Relaxed structures: C2/m Ga2O3(100) on P42/mnm TiO2(100)

3 cells of Ga2O3(100) on 4 of TiO2(100), with [001] along [001]; the film is strained by +1.9% and +0.6% in the plane and −1.2% along its normal. The learned potential PET-MAD placed the film on the substrate, for up to three pairs of terminations. DFT then relaxed up to 6 Å on each side of the interface, with the rest of the substrate held and the rest of the film rigid, and the same atoms of each slab alone.

The interface (48 Ga, 136 O and 32 Ti atoms), relaxed in r2SCAN+rVV10:
216
Lattice="5.9148 0 0 0 9.175 0 0 0 56" pbc="T T F"
O 2.956 1.715 7.535
O 5.913 1.715 7.535
O 2.956 6.302 7.535
O 5.913 6.302 7.535
Ti 1.475 2.211 8.51
Ti 4.433 2.211 8.51
Ti 1.475 6.798 8.51
Ti 4.433 6.798 8.51
O 0.003 3.413 9.292
O 2.96 3.413 9.292
O 0.003 8 9.292
O 2.96 8 9.292
O 1.48 1.005 9.879
O 4.437 1.005 9.879
O 1.48 5.592 9.879
O 4.437 5.592 9.879
Ti 2.948 4.555 10.752
Ti 5.905 4.555 10.752
Ti 2.948 9.142 10.752
Ti 5.905 9.142 10.752
O 1.478 3.74 11.647
O 4.436 3.74 11.647
O 1.478 8.327 11.647
O 4.436 8.327 11.647
O 0.001 1.45 12.161
O 2.958 1.45 12.161
O 0.001 6.037 12.161
O 2.958 6.037 12.161
Ti 1.479 2.294 13.065
Ti 4.436 2.294 13.065
Ti 1.479 6.881 13.065
Ti 4.436 6.881 13.065
O 0 3.192 13.963
O 2.957 3.192 13.963
O 0 7.779 13.963
O 2.957 7.779 13.963
O 1.479 0.898 14.461
O 4.436 0.898 14.461
O 1.479 5.485 14.461
O 4.436 5.485 14.461
Ti 0 0 15.359
Ti 2.957 0 15.359
Ti 0 4.588 15.359
Ti 2.957 4.588 15.359
O 1.479 3.689 16.257
O 4.436 3.689 16.257
O 1.479 8.277 16.257
O 4.436 8.277 16.257
O 0 1.396 16.755
O 2.957 1.396 16.755
O 0 5.983 16.755
O 2.957 5.983 16.755
Ti 1.479 2.294 17.653
Ti 4.436 2.294 17.653
Ti 1.479 6.881 17.653
Ti 4.436 6.881 17.653
O 0 3.192 18.551
O 2.957 3.192 18.551
O 0 7.779 18.551
O 2.957 7.779 18.551
O 1.479 0.898 19.049
O 4.436 0.898 19.049
O 1.479 5.485 19.049
O 4.436 5.485 19.049
Ti 0 0 19.947
Ti 2.957 0 19.947
Ti 0 4.588 19.947
Ti 2.957 4.588 19.947
O 1.478 8.312 20.786
O 4.437 8.319 20.792
O 1.479 3.703 20.868
O 4.435 3.667 20.872
O 2.967 6.028 21.304
O 5.913 6.032 21.299
O 0.011 1.376 21.467
O 2.944 1.372 21.472
Ti 1.507 6.922 22.226
Ti 4.444 6.908 22.156
Ti 4.439 2.238 22.289
Ti 1.478 2.209 22.411
O 0.003 7.933 22.996
O 2.973 7.916 23.005
O 2.971 3.269 23.161
O 5.888 3.265 23.181
O 1.455 5.686 23.599
O 4.437 5.699 23.611
O 1.481 1.044 23.92
O 4.449 0.995 23.88
Ti 2.973 4.636 24.403
Ti 5.852 4.626 24.45
Ti 3.036 8.978 24.644
Ti 5.906 8.955 24.562
O 1.506 7.919 25.146
O 4.469 8.021 25.246
O 1.475 4.016 25.305
O 4.395 4.087 25.431
O 2.908 0.289 26.647
O 0.2 0.085 26.777
O 0.096 5.926 26.761
O 2.707 5.964 26.826
Ga 1.345 7.372 26.943
Ga 1.494 1.501 27.248
O 0.189 2.885 27.157
O 2.727 2.946 27.242
Ga 1.45 4.394 27.197
Ga 4.368 6.029 27.667
Ga 4.457 9.165 27.684
Ga 4.43 2.98 27.858
O 4.418 7.6 28.668
O 4.438 4.573 28.81
O 4.449 1.401 28.86
O 1.427 7.57 28.853
O 1.45 1.39 29.108
O 1.401 4.53 29.067
Ga 1.456 2.972 30.041
Ga 1.461 6.082 29.991
Ga 1.464 9.019 30.031
Ga 4.29 1.436 30.74
Ga 4.306 4.523 30.718
Ga 4.338 7.568 30.689
O 3.108 2.988 30.835
O 3.105 6.077 30.797
O 3.102 9.046 30.843
O 5.721 2.979 30.906
O 5.736 6.077 30.885
O 5.734 9.04 30.898
O 4.521 1.458 32.699
O 4.521 4.517 32.699
O 4.521 7.575 32.699
O 1.265 1.426 32.789
O 1.265 4.485 32.789
O 1.265 7.543 32.789
Ga 0.045 2.954 32.862
Ga 0.045 6.012 32.862
Ga 0.045 9.071 32.862
Ga 2.901 1.445 33.645
Ga 2.901 4.504 33.645
Ga 2.901 7.562 33.645
O 2.95 2.974 34.675
O 2.95 6.033 34.675
O 2.95 9.091 34.675
O 5.816 2.967 34.781
O 5.816 6.026 34.781
O 5.816 9.084 34.781
Ga 5.863 1.438 35.811
Ga 5.863 4.497 35.811
Ga 5.863 7.555 35.811
Ga 2.806 2.987 36.594
Ga 2.806 6.045 36.594
Ga 2.806 9.104 36.594
O 1.585 1.457 36.665
O 1.585 4.515 36.665
O 1.585 7.574 36.665
O 4.245 1.427 36.757
O 4.245 4.485 36.757
O 4.245 7.543 36.757
O 3.036 2.987 38.566
O 3.036 6.046 38.566
O 3.036 9.104 38.566
Ga 4.476 1.425 38.729
O 5.695 2.955 38.657
Ga 4.476 4.483 38.729
O 5.695 6.014 38.657
Ga 4.476 7.542 38.729
O 5.695 9.072 38.657
Ga 1.416 2.974 39.512
Ga 1.416 6.033 39.512
Ga 1.416 9.091 39.512
O 1.465 1.445 40.542
O 1.465 4.504 40.542
O 1.465 7.562 40.542
O 4.332 1.438 40.649
O 4.332 4.497 40.649
O 4.332 7.555 40.649
Ga 4.379 2.967 41.678
Ga 4.379 6.026 41.678
Ga 4.379 9.084 41.678
Ga 1.321 1.458 42.462
O 0.101 2.986 42.532
Ga 1.321 4.516 42.462
O 0.101 6.044 42.532
Ga 1.321 7.574 42.462
O 0.101 9.103 42.532
O 2.76 2.956 42.624
O 2.76 6.014 42.624
O 2.76 9.072 42.624
O 1.545 1.439 44.424
O 1.545 4.497 44.424
O 1.545 7.555 44.424
O 4.16 1.435 44.497
O 4.16 4.493 44.497
O 4.16 7.551 44.497
Ga 2.959 2.965 44.626
Ga 2.959 6.023 44.626
Ga 2.959 9.082 44.626
Ga 5.81 1.436 45.291
Ga 5.81 4.495 45.291
Ga 5.81 7.553 45.291
O 5.847 2.965 46.293
O 5.847 6.024 46.293
O 5.847 9.082 46.293
O 2.84 2.964 46.567
O 2.84 6.022 46.567
O 2.84 9.081 46.567
Ga 2.852 1.435 47.618
Ga 2.852 4.493 47.618
Ga 2.852 7.552 47.618
Ga 5.818 2.966 48.18
Ga 5.818 6.025 48.18
Ga 5.818 9.083 48.18
O 4.549 1.437 48.431
O 4.549 4.495 48.431
O 4.549 7.554 48.431
O 1.164 1.437 48.453
O 1.164 4.495 48.453
O 1.164 7.554 48.453

The strained slab of C2/m Ga2O3(100) alone (48 Ga and 72 O atoms), relaxed in r2SCAN+rVV10:
120
Lattice="5.9148 0 0 0 9.175 0 0 0 35.84" pbc="T T F"
O 0.191 2.975 7.144
O 0.191 6.033 7.144
O 0.191 9.091 7.144
O 2.722 2.975 7.163
O 2.722 6.033 7.163
O 2.722 9.091 7.163
Ga 1.454 1.446 7.406
Ga 1.454 4.504 7.406
Ga 1.454 7.562 7.406
Ga 4.419 2.974 7.974
Ga 4.419 6.033 7.974
Ga 4.419 9.091 7.974
O 4.431 1.445 9.024
O 4.431 4.503 9.024
O 4.431 7.562 9.024
O 1.43 1.447 9.289
O 1.43 4.505 9.289
O 1.43 7.563 9.289
Ga 1.465 2.976 10.293
Ga 1.465 6.035 10.293
Ga 1.465 9.093 10.293
Ga 4.319 1.445 10.966
Ga 4.319 4.504 10.966
Ga 4.319 7.562 10.965
O 3.115 2.975 11.084
O 3.115 6.034 11.084
O 3.115 9.092 11.084
O 5.729 2.972 11.156
O 5.729 6.031 11.156
O 5.729 9.089 11.156
O 1.263 1.424 13.048
O 4.519 1.456 12.957
O 1.263 4.483 13.048
O 4.519 4.514 12.957
O 1.263 7.541 13.048
O 4.519 7.573 12.957
Ga 0.044 2.952 13.12
Ga 0.044 6.01 13.12
Ga 0.044 9.069 13.12
Ga 2.899 1.443 13.903
Ga 2.899 4.502 13.903
Ga 2.899 7.56 13.903
O 2.948 2.972 14.933
O 2.948 6.031 14.933
O 2.948 9.089 14.933
O 5.815 2.965 15.039
O 5.815 6.024 15.039
O 5.815 9.082 15.039
Ga 5.862 1.436 16.069
Ga 5.862 4.495 16.069
Ga 5.862 7.553 16.069
O 1.584 1.455 16.923
Ga 2.804 2.985 16.852
O 1.584 4.513 16.923
Ga 2.804 6.043 16.852
O 1.584 7.571 16.923
Ga 2.804 9.102 16.852
O 4.243 1.424 17.015
O 4.243 4.483 17.015
O 4.243 7.541 17.015
O 3.034 2.985 18.824
O 3.034 6.044 18.824
O 3.034 9.102 18.824
O 5.693 2.953 18.915
O 5.693 6.012 18.915
O 5.693 9.07 18.915
Ga 4.474 1.423 18.987
Ga 4.474 4.481 18.987
Ga 4.474 7.539 18.987
Ga 1.415 2.972 19.77
Ga 1.415 6.031 19.77
Ga 1.415 9.089 19.77
O 1.463 1.443 20.801
O 1.463 4.502 20.801
O 1.463 7.56 20.801
O 4.33 1.436 20.907
O 4.33 4.494 20.907
O 4.33 7.553 20.907
Ga 4.377 2.965 21.937
Ga 4.377 6.024 21.937
Ga 4.377 9.082 21.937
Ga 1.32 1.456 22.72
Ga 1.32 4.514 22.72
Ga 1.32 7.572 22.72
O 0.099 2.984 22.791
O 0.099 6.042 22.791
O 0.099 9.101 22.791
O 2.758 2.954 22.883
O 2.758 6.012 22.883
O 2.758 9.07 22.883
O 1.544 1.437 24.683
O 1.544 4.495 24.683
O 1.544 7.553 24.683
O 4.159 1.432 24.755
O 4.159 4.491 24.755
O 4.159 7.549 24.755
Ga 2.958 2.963 24.884
Ga 2.958 6.021 24.884
Ga 2.958 9.079 24.884
Ga 5.809 1.434 25.549
Ga 5.809 4.493 25.549
Ga 5.809 7.551 25.549
O 5.845 2.963 26.552
O 5.845 6.021 26.552
O 5.845 9.08 26.552
O 2.839 2.962 26.826
O 2.839 6.02 26.826
O 2.839 9.079 26.826
Ga 2.85 1.433 27.877
Ga 2.85 4.491 27.877
Ga 2.85 7.55 27.877
Ga 5.817 2.964 28.438
Ga 5.817 6.023 28.438
Ga 5.817 9.081 28.438
O 1.162 1.435 28.712
O 4.547 1.435 28.69
O 1.162 4.493 28.712
O 4.547 4.493 28.69
O 1.162 7.552 28.712
O 4.547 7.551 28.69
